Relaxed structures: Ge/Al0.9375Ga0.0625As0.5P0.375Sb0.125 on Ge(110)

Each layer is strained to the substrate's lattice, and an alloy is one quasirandom cell.

Bulk Al0.9375Ga0.0625As0.5P0.375Sb0.125, strained in its (110) plane (15 Al, 8 As, 1 Ga, 6 P and 2 Sb atoms), relaxed in r2SCAN+rVV10:
32
Lattice="7.9903 0 0 0 11.3 0 0 0 7.9926" pbc="T T T"
Al 0.048 5.645 0.95
P 2.014 4.263 0.98
As 5.979 4.26 0.983
Al 3.949 5.691 0.994
As 2.012 9.863 0.986
As 5.976 9.864 0.986
Al 0 11.229 0.996
Al 3.993 11.276 0.952
Al 5.992 2.742 2.893
Al 2 2.801 2.85
As 0.019 1.352 2.971
As 3.977 1.351 2.973
As 0.013 7.118 2.956
P 3.979 7.12 2.954
Al 2.045 8.513 3.024
Al 5.943 8.468 2.979
Sb 2.014 4.249 5.009
Sb 5.977 4.256 4.998
Al 3.99 5.904 4.997
P 2.013 9.862 5.014
As 5.978 9.863 5.012
Al 0.048 11.241 5
Al 3.948 11.286 5.049
Al 0.005 5.859 5.053
As 0.014 1.359 7.021
P 3.98 1.355 7.026
P 0.016 7.126 7.044
P 3.981 7.121 7.036
Al 5.99 8.424 7.017
Al 2.002 8.469 6.973
Ga 5.941 2.718 7.069
Al 2.048 2.753 7.135

A superlattice of the two layers (30 Al, 16 As, 2 Ga, 64 Ge, 12 P and 4 Sb atoms), relaxed in r2SCAN:
128
Lattice="7.9903 0 0 0 11.3 0 0 0 31.9659" pbc="T T T"
Ge 2.006 4.264 0.948
Ge 5.983 4.264 0.949
Ge 3.996 0.014 1.025
Ge 0.004 5.69 0.952
Ge 3.989 5.707 0.954
Ge 2.001 9.904 0.959
Ge 5.988 9.899 0.975
Ge 7.989 11.288 1.067
Ge 0 1.524 2.979
Ge 3.994 1.526 2.963
Ge 1.997 2.949 3.01
Ge 5.992 2.946 3.008
Ge 3.998 7.143 2.96
Ge 7.987 7.14 2.953
Ge 2 8.555 2.986
Ge 5.99 8.56 3.004
Ge 0 0.092 4.974
Ge 3.995 0.09 4.96
Ge 1.997 4.323 5.018
Ge 5.993 4.324 5.012
Ge 0 5.735 4.97
Ge 3.995 5.732 4.972
Ge 1.997 9.969 4.984
Ge 5.994 9.972 4.996
Ge 0.001 1.494 6.983
Ge 3.994 1.493 6.973
Ge 1.998 2.908 7.007
Ge 5.993 2.907 7
Ge 3.995 7.149 6.974
Ge 0.001 7.15 6.971
Ge 1.998 8.564 6.988
Ge 5.993 8.563 6.995
Ge 0.001 0.082 8.981
Ge 3.995 0.083 8.975
Ge 1.999 4.321 9.005
Ge 5.993 4.322 8.994
Ge 0.001 5.738 8.976
Ge 3.996 5.739 8.981
Ge 1.999 9.971 8.991
Ge 5.993 9.972 8.995
Ge 0 1.49 10.979
Ge 3.997 1.489 10.977
Ge 1.998 2.903 11.002
Ge 5.993 2.905 10.988
Ge 0 7.153 10.974
Ge 3.996 7.153 10.984
Ge 1.998 8.566 10.996
Ge 5.993 8.569 10.999
Ge 0.003 0.106 12.993
Ge 3.993 0.101 12.99
Ge 1.997 4.339 12.987
Ge 5.994 4.337 12.971
Ge 0.001 5.748 12.97
Ge 3.995 5.744 12.982
Ge 1.997 9.982 12.999
Ge 5.995 9.98 13.008
Ge 5.991 2.867 14.919
Ge 1.999 8.467 14.931
Ge 5.992 8.453 14.935
Ge 0.003 1.46 15.031
Ge 3.992 1.462 15.024
Ge 2 2.892 14.962
Ge 0.008 7.049 15.035
Ge 3.987 7.05 15.047
P 2.006 4.179 16.976
As 5.985 4.191 16.997
Al 0.053 5.568 17.017
As 2.005 9.82 16.984
As 5.985 9.819 16.972
Al 0.001 11.221 16.951
Al 3.994 11.237 16.953
Al 3.943 5.607 17.062
Al 1.999 2.685 18.82
Al 5.992 2.622 18.872
As 0.021 1.251 18.986
As 3.975 1.25 19.006
As 0.015 7.056 18.993
P 3.978 7.058 18.989
Al 2.042 8.442 19.023
Al 5.946 8.392 18.966
Sb 2.014 4.171 20.964
Sb 5.977 4.18 20.958
Al 3.989 5.828 21.007
P 2.013 9.785 21.012
As 5.978 9.787 20.999
Al 0.049 11.155 21.01
Al 0.007 5.781 21.065
Al 3.947 11.2 21.07
As 0.012 1.289 23.013
P 3.979 1.284 23.026
Ga 5.939 2.648 23.041
P 0.015 7.049 23.047
P 3.981 7.045 23.036
Al 5.99 8.346 23
Al 2.001 8.389 22.963
Al 2.047 2.681 23.1
P 2.013 4.188 24.937
Al 0.047 5.566 24.932
Al 3.994 11.205 24.94
As 5.979 4.184 24.951
Al 3.949 5.61 24.97
As 2.011 9.794 24.955
As 5.977 9.793 24.953
Al 7.989 11.161 24.978
Al 2 2.732 26.809
As 0.019 1.287 26.95
Al 5.992 2.674 26.869
As 0.014 7.036 26.933
P 3.978 7.04 26.919
Al 5.943 8.381 26.931
As 3.977 1.287 26.954
Al 2.044 8.43 26.978
P 2.015 9.784 28.947
As 5.978 9.783 28.942
Sb 2.016 4.173 28.97
Sb 5.976 4.177 28.982
Al 0.003 5.776 29.03
Al 3.993 5.826 28.959
Al 0.045 11.143 28.956
Al 3.953 11.192 29.01
Al 2 8.451 30.94
P 3.996 1.268 30.983
As 7.988 1.288 30.962
P 0.008 7.104 30.986
P 3.988 7.104 30.964
Al 5.991 8.414 30.986
Al 2.053 2.641 31.074
Ga 5.935 2.664 31.083
